Relaxed structures from a DFT study of interstitial H in amorphous InGaZnO4 of low density (4.75 g/cm³)

They can include metastable forms and reference structures, such as a clean host or a free molecule. Learned potentials proposed many of the starting structures, and made any amorphous part.

A periodic cell (24 Ga, 1 H, 24 In, 96 O and 24 Zn atoms, charge -1), relaxed in r2SCAN:
169
Lattice="13.9141 0 0 0 13.9141 0 0 0 13.9141" pbc="T T T"
O 11.872 2.157 0.044
In 10.352 0.504 0.141
O 11.075 8.867 0.188
O 6.265 8.968 0.166
O 3.66 5.888 0.272
Zn 2.223 9.914 0.286
O 4.039 13.547 0.418
Zn 4.893 1.391 0.537
In 7.321 7.177 0.499
In 11.171 11.021 0.602
O 6.521 12.172 0.619
O 6.869 1.569 0.734
In 13.277 8.462 0.723
O 1.448 8.258 0.845
O 0.364 5.628 0.905
Ga 4.762 11.897 0.924
O 13.185 10.548 1.039
O 9.05 10.797 0.984
Zn 9.438 4.838 1.274
H 8.954 12.526 1.252
O 11.368 4.404 1.407
Zn 2.173 6.511 1.411
O 4.813 3.198 1.562
O 9.045 6.697 1.645
O 8.999 13.417 1.649
Zn 7.135 13.806 1.728
Zn 10.443 7.98 1.917
Zn 5.436 8.944 1.875
O 11.585 0.368 1.962
Zn 6.691 2.989 2.089
Zn 12.792 5.545 2.122
O 2.148 10.899 2.1
In 11.733 2.416 2.234
O 12.306 7.503 2.333
O 6.341 7.285 2.461
O 8.076 4.311 2.556
O 4.913 10.916 2.59
O 3.87 8.41 2.839
Ga 9.231 10.838 2.822
In 0.202 11.145 2.77
O 10.973 11.548 2.78
Zn 4.027 4.055 3.075
O 2.848 5.641 3.076
Zn 7.796 6.217 3.192
O 9.628 9.116 3.258
Ga 3.28 10.092 3.305
O 5.907 13.536 3.252
O 13.411 2.467 3.442
Ga 11.622 13.145 3.372
O 10.161 2.623 3.806
Ga 6.115 11.803 3.782
O 13.489 12.81 3.83
O 7.042 2.158 3.859
O 7.915 11.414 3.935
O 12.55 5.282 4.016
In 4.748 6.893 3.981
Ga 8.474 3.32 4.08
O 5.606 5.013 4.207
Zn 12.646 7.212 4.338
O 13.804 10.049 4.488
O 3.889 2.783 4.566
O 0.739 7.259 4.57
In 5.389 1.225 4.684
Ga 1.847 5.804 4.655
Ga 13.252 3.815 4.778
O 8.6 6.707 4.808
In 13.576 0.874 4.86
O 11.578 0.135 4.984
O 2.739 9.811 5
O 1.078 4.264 5.242
In 9.578 8.433 5.18
Ga 1.133 8.914 5.212
O 5.521 11.008 5.369
O 4.273 13.69 5.618
In 10.649 1.849 5.69
O 8.33 4.134 5.702
O 3.388 6.114 5.668
O 11.528 8.029 5.653
O 1.378 1.138 5.838
Zn 2.226 2.804 5.827
Zn 13.757 11.578 5.813
O 5.789 7.452 5.865
Zn 8.303 11.461 5.891
O 12.527 2.634 6.005
In 4.713 4.285 5.971
In 7.408 6.056 6.318
O 8.168 9.493 6.315
O 1.542 12.148 6.435
Ga 5.318 12.508 6.522
Zn 2.552 13.756 6.609
In 5.983 9.375 6.704
O 7.078 12.838 6.728
O 5.746 2.061 6.756
O 9.746 12.293 6.779
O 9.059 1.467 6.881
O 1.124 8.984 7.048
Zn 3.995 7.175 7.136
Zn 12.132 9.048 7.1
O 12.532 10.936 7.095
In 7.564 2.932 7.179
In 2.666 10.58 7.192
O 3.344 3.455 7.321
O 6.149 4.786 7.476
O 4.067 9.052 7.53
O 4.24 11.844 7.832
In 8.611 13.63 7.947
O 8.553 6.777 7.964
Ga 4.395 2.177 8.102
Zn 8.561 8.769 8.235
O 3.462 0.647 8.348
In 10.992 11.57 8.268
O 10.345 9.421 8.414
O 6.79 9.442 8.695
O 8.636 3.675 8.774
Ga 0.684 9.097 8.834
O 4.179 6.605 8.944
O 12.877 8.528 8.898
Ga 8.648 5.482 9.248
O 1.565 10.703 9.184
O 7.634 0.762 9.534
O 9.917 12.913 9.479
In 4.252 13.081 9.505
O 5.188 2.893 9.662
In 5.282 5.07 9.652
O 6.194 12.212 9.7
Zn 3.688 8.192 9.839
Ga 11.478 9.179 9.907
O 1.657 8.092 10.029
Ga 5.948 10.405 9.983
Zn 8.144 2.506 10.131
O 4.139 10.041 10.317
O 11.658 10.945 10.31
O 7.159 5.56 10.366
O 9.82 5.285 10.657
Ga 2.459 10.769 10.795
Ga 7.066 13.429 10.781
O 3.007 12.53 11.085
O 10.966 7.982 11.168
O 5.344 0.289 11.253
Zn 11.335 6.139 11.342
Ga 5.482 2.177 11.361
In 10.161 12.032 11.357
O 4.479 5.028 11.634
O 7.256 2.722 11.798
Ga 1.141 8.149 11.792
O 6.363 10.196 11.774
O 4.016 7.998 11.98
O 8.185 12.74 12.005
In 8.226 5.215 12.134
O 1.617 6.314 12.128
O 1.645 9.891 12.228
O 9.338 10.219 12.168
Ga 3.446 6.316 12.412
O 12.414 5.016 12.462
Zn 3.909 13.352 12.491
O 13.435 7.693 12.64
Ga 9.95 8.563 12.608
Ga 5.006 9.358 12.688
O 4.471 2.427 12.84
O 8.678 7.258 12.797
Ga 0.047 5.905 13.064
In 7.683 11.011 13.247
O 11.033 12.597 13.185
Zn 8.311 1.96 13.314
O 9.517 4.033 13.357
Ga 11.385 3.816 13.484
In 4.955 4.324 13.652
O 6.825 5.263 13.721
O 4.011 10.596 13.716

A periodic cell (24 Ga, 1 H, 24 In, 96 O and 24 Zn atoms, charge -1), relaxed in HSE06:
169
Lattice="13.9141 0 0 0 13.9141 0 0 0 13.9141" pbc="T T T"
O 11.865 2.186 -0.001
In 10.333 0.538 0.1
O 6.246 8.936 0.185
O 11.076 8.897 0.194
O 3.649 5.859 0.263
Zn 2.21 9.902 0.301
O 4.019 13.531 0.419
Zn 4.838 1.404 0.549
In 7.313 7.17 0.513
In 11.185 11.038 0.598
O 6.498 12.146 0.604
O 6.811 1.53 0.749
In 13.28 8.476 0.745
O 0.367 5.598 0.897
O 1.439 8.246 0.872
Ga 4.745 11.883 0.926
O 9.052 10.795 0.961
O 13.187 10.544 1.072
H 8.939 12.512 1.193
Zn 9.449 4.855 1.253
O 11.383 4.415 1.39
Zn 2.161 6.479 1.408
O 4.822 3.223 1.558
O 9.04 6.709 1.646
O 8.975 13.388 1.612
Zn 7.121 13.772 1.729
O 11.462 0.46 1.924
Zn 10.437 8.005 1.914
Zn 5.455 8.941 1.909
Zn 6.694 2.962 2.099
Zn 12.795 5.557 2.124
O 2.158 10.886 2.116
In 11.746 2.459 2.197
O 12.304 7.507 2.334
O 8.101 4.284 2.544
O 6.343 7.266 2.47
O 4.921 10.923 2.605
O 10.977 11.591 2.734
Ga 9.238 10.881 2.796
In 0.228 11.203 2.774
O 3.901 8.42 2.893
Zn 4.024 4.064 3.078
O 2.837 5.65 3.095
Zn 7.798 6.184 3.185
O 9.65 9.164 3.254
Ga 3.293 10.097 3.321
Ga 11.655 13.192 3.269
O 5.914 13.533 3.277
O 13.419 2.498 3.4
O 13.546 13.013 3.468
O 10.189 2.617 3.823
Ga 6.126 11.803 3.797
O 7.056 2.155 3.874
O 7.928 11.419 3.935
O 12.563 5.278 4.021
In 4.759 6.893 4.004
Ga 8.504 3.302 4.075
O 5.594 5.019 4.213
Zn 12.628 7.193 4.363
O 13.839 10.162 4.524
O 3.915 2.78 4.566
O 0.731 7.284 4.609
In 13.642 0.858 4.735
In 5.403 1.229 4.694
Ga 1.848 5.825 4.674
Ga 13.263 3.807 4.773
O 8.575 6.721 4.802
O 11.665 0.091 4.933
O 2.734 9.837 5.009
In 9.549 8.442 5.144
O 1.081 4.278 5.241
Ga 1.13 8.949 5.205
O 5.557 11.014 5.393
O 4.309 13.696 5.639
In 10.712 1.776 5.659
O 8.316 4.143 5.68
O 3.396 6.118 5.677
O 11.485 8.03 5.651
O 1.406 1.124 5.766
Zn 2.224 2.807 5.815
O 5.805 7.455 5.873
Zn 8.317 11.472 5.899
O 12.56 2.6 5.972
In 4.719 4.282 5.97
Zn 13.825 11.433 6.079
In 7.406 6.048 6.312
O 8.184 9.493 6.324
O 1.574 12.149 6.503
Ga 5.345 12.512 6.543
Zn 2.571 13.774 6.607
In 6.002 9.372 6.707
O 5.777 2.059 6.767
O 9.763 12.293 6.807
O 7.101 12.836 6.759
O 9.11 1.467 6.858
O 1.095 9.051 7.044
In 7.599 2.922 7.144
Zn 4.029 7.164 7.154
Zn 12.029 8.963 7.178
In 2.703 10.568 7.221
O 12.479 10.851 7.195
O 3.358 3.439 7.303
O 6.148 4.786 7.462
O 4.087 9.049 7.502
O 4.247 11.855 7.835
In 8.642 13.65 7.941
O 8.536 6.755 7.958
Ga 4.413 2.177 8.097
Zn 8.547 8.742 8.246
In 10.955 11.552 8.316
O 3.478 0.652 8.354
O 10.327 9.399 8.475
O 6.784 9.448 8.699
O 8.619 3.648 8.769
Ga 0.665 9.094 8.834
O 12.867 8.496 8.948
O 4.193 6.596 8.963
Ga 8.64 5.453 9.227
O 1.555 10.689 9.192
O 7.622 0.737 9.511
O 9.916 12.922 9.498
In 4.222 13.074 9.51
O 5.163 2.901 9.668
In 5.286 5.062 9.666
O 6.145 12.195 9.729
Zn 3.667 8.159 9.883
O 1.635 8.088 10.031
Ga 11.482 9.184 9.955
Ga 5.928 10.387 9.997
Zn 8.112 2.485 10.128
O 4.119 10.023 10.306
O 11.641 10.95 10.339
O 7.167 5.521 10.366
O 9.825 5.328 10.619
Ga 2.448 10.756 10.8
Ga 7.035 13.425 10.762
O 2.983 12.519 11.082
O 5.308 0.285 11.241
O 10.986 7.991 11.216
Zn 11.362 6.138 11.3
Ga 5.436 2.166 11.359
In 10.15 12.05 11.373
O 4.476 5.026 11.635
O 7.214 2.637 11.787
Ga 1.127 8.146 11.796
O 6.346 10.174 11.787
O 4.018 7.983 11.994
O 8.157 12.745 11.989
In 8.261 5.297 12.125
O 1.614 6.317 12.123
O 1.64 9.88 12.231
O 9.325 10.235 12.155
O 12.447 5.02 12.424
Ga 3.437 6.302 12.415
Zn 3.873 13.362 12.488
Ga 9.947 8.591 12.625
O 13.448 7.696 12.676
Ga 5.006 9.335 12.717
O 4.443 2.437 12.843
O 8.655 7.311 12.807
Ga 0.055 5.903 13.066
In 7.677 11.023 13.23
O 11.028 12.608 13.186
Zn 8.212 1.828 13.285
O 9.569 4.163 13.316
Ga 11.399 3.846 13.451
In 4.967 4.327 13.644
O 6.825 5.283 13.683
O 4.005 10.57 13.735

A periodic cell (24 Ga, 24 In, 96 O and 24 Zn atoms), relaxed in r2SCAN:
168
Lattice="13.9141 0 0 0 13.9141 0 0 0 13.9141" pbc="T T T"
O 11.796 2.071 0.025
In 10.807 0.259 0.209
O 11.053 8.789 0.182
O 6.309 8.973 0.187
O 3.653 5.925 0.294
Zn 2.265 9.906 0.298
O 3.987 13.54 0.44
In 7.306 7.142 0.511
O 8.896 0.7 0.612
Zn 4.678 1.439 0.625
In 11.146 10.904 0.603
O 6.558 12.259 0.604
In 13.283 8.416 0.741
O 1.45 8.257 0.846
O 6.584 1.744 0.851
O 0.332 5.618 0.906
Ga 4.796 11.935 0.942
O 9.062 10.88 0.98
O 13.145 10.496 1.102
Zn 9.388 4.779 1.306
O 11.337 4.322 1.417
Zn 2.152 6.511 1.421
Zn 7.23 0.004 1.51
O 4.597 3.249 1.607
O 9.045 6.646 1.644
Zn 10.435 7.928 1.926
Zn 5.468 8.955 1.891
O 11.605 0.346 2.13
Zn 12.775 5.503 2.128
O 2.168 10.888 2.109
Zn 6.468 3.112 2.259
O 12.294 7.459 2.336
In 11.65 2.411 2.354
O 6.357 7.278 2.47
O 8.035 4.304 2.599
O 4.945 10.959 2.595
Ga 9.213 10.838 2.8
In 0.234 11.106 2.794
O 10.914 11.625 2.768
O 3.915 8.437 2.869
Zn 3.853 4.054 3.146
O 2.782 5.68 3.106
Zn 7.806 6.225 3.219
O 9.626 9.117 3.229
O 6.053 13.595 3.178
Ga 3.321 10.118 3.327
O 13.387 2.454 3.477
Ga 11.682 13.077 3.527
Ga 6.157 11.872 3.762
O 6.988 2.232 3.947
O 10.133 2.594 3.877
O 7.961 11.487 3.925
O 13.531 12.773 3.897
O 12.526 5.252 4.016
In 4.755 6.884 3.991
Ga 8.457 3.329 4.121
O 5.555 4.98 4.175
Zn 12.64 7.189 4.344
O 13.8 10.031 4.509
O 3.857 2.763 4.618
O 0.713 7.259 4.617
In 5.383 1.207 4.691
Ga 1.834 5.823 4.712
Ga 13.26 3.818 4.81
O 8.616 6.71 4.829
In 13.606 0.887 4.925
O 2.737 9.83 5.005
O 11.625 0.134 5.085
In 9.586 8.448 5.167
Ga 1.144 8.915 5.233
O 1.078 4.267 5.281
O 5.577 11.02 5.34
O 11.526 8.025 5.641
O 4.29 13.64 5.573
O 8.362 4.147 5.744
O 3.398 6.113 5.688
In 10.669 1.856 5.772
Zn 13.797 11.571 5.837
O 1.403 1.145 5.898
Zn 2.224 2.823 5.921
O 5.815 7.433 5.869
Zn 8.314 11.469 5.893
O 12.542 2.647 6.05
In 4.728 4.273 5.982
O 8.183 9.499 6.309
In 7.44 6.06 6.36
O 1.571 12.146 6.463
Ga 5.344 12.492 6.519
Zn 2.591 13.746 6.624
In 6.007 9.373 6.688
O 7.097 12.843 6.739
O 5.743 2.046 6.777
O 9.769 12.292 6.771
O 9.057 1.461 6.908
O 1.157 8.972 7.067
Zn 12.16 9.018 7.092
O 12.562 10.905 7.093
In 7.557 2.927 7.189
Zn 4.019 7.175 7.154
In 2.688 10.572 7.214
O 3.371 3.476 7.379
O 6.156 4.781 7.486
O 4.102 9.055 7.509
O 4.266 11.841 7.832
O 8.57 6.762 8.017
In 8.632 13.615 7.964
Ga 4.414 2.174 8.134
Zn 8.572 8.761 8.241
In 11.018 11.544 8.246
O 3.495 0.632 8.352
O 10.362 9.397 8.395
O 6.811 9.444 8.694
O 8.621 3.66 8.795
Ga 0.702 9.077 8.848
O 12.898 8.486 8.889
O 4.188 6.609 8.963
O 1.581 10.686 9.201
Ga 8.637 5.456 9.291
O 9.966 12.893 9.468
In 4.273 13.064 9.516
O 7.663 0.744 9.559
O 5.218 2.874 9.703
In 5.259 5.054 9.672
O 6.216 12.207 9.716
Zn 3.706 8.18 9.883
Ga 11.488 9.123 9.885
Ga 5.97 10.396 9.992
Zn 8.087 2.506 10.143
O 1.669 8.084 10.06
O 4.161 10.034 10.319
O 11.679 10.885 10.296
O 7.138 5.528 10.393
O 9.787 5.198 10.727
Ga 2.477 10.753 10.81
Ga 7.086 13.418 10.8
O 10.934 7.929 11.14
O 3.028 12.516 11.095
O 5.372 0.273 11.296
In 10.176 11.948 11.311
Ga 5.461 2.159 11.415
Zn 11.3 6.093 11.361
O 4.469 5.036 11.662
O 7.254 2.694 11.848
Ga 1.129 8.143 11.814
O 6.391 10.224 11.793
O 4.055 8.007 12.004
O 8.262 12.737 11.984
In 8.172 5.143 12.164
O 1.61 6.31 12.154
O 9.359 10.186 12.203
O 1.666 9.877 12.252
Ga 3.446 6.337 12.432
O 12.361 4.967 12.512
Zn 3.916 13.341 12.507
O 13.412 7.667 12.643
Ga 9.928 8.501 12.594
Ga 5.047 9.368 12.712
O 4.394 2.429 12.846
O 8.67 7.186 12.807
Ga 0.027 5.881 13.063
O 11.208 12.455 13.112
In 7.717 11.057 13.26
O 9.434 3.861 13.414
Ga 11.327 3.757 13.503
Zn 8.08 2.142 13.561
In 4.892 4.314 13.687
O 4.058 10.608 13.744
O 6.802 5.207 13.768
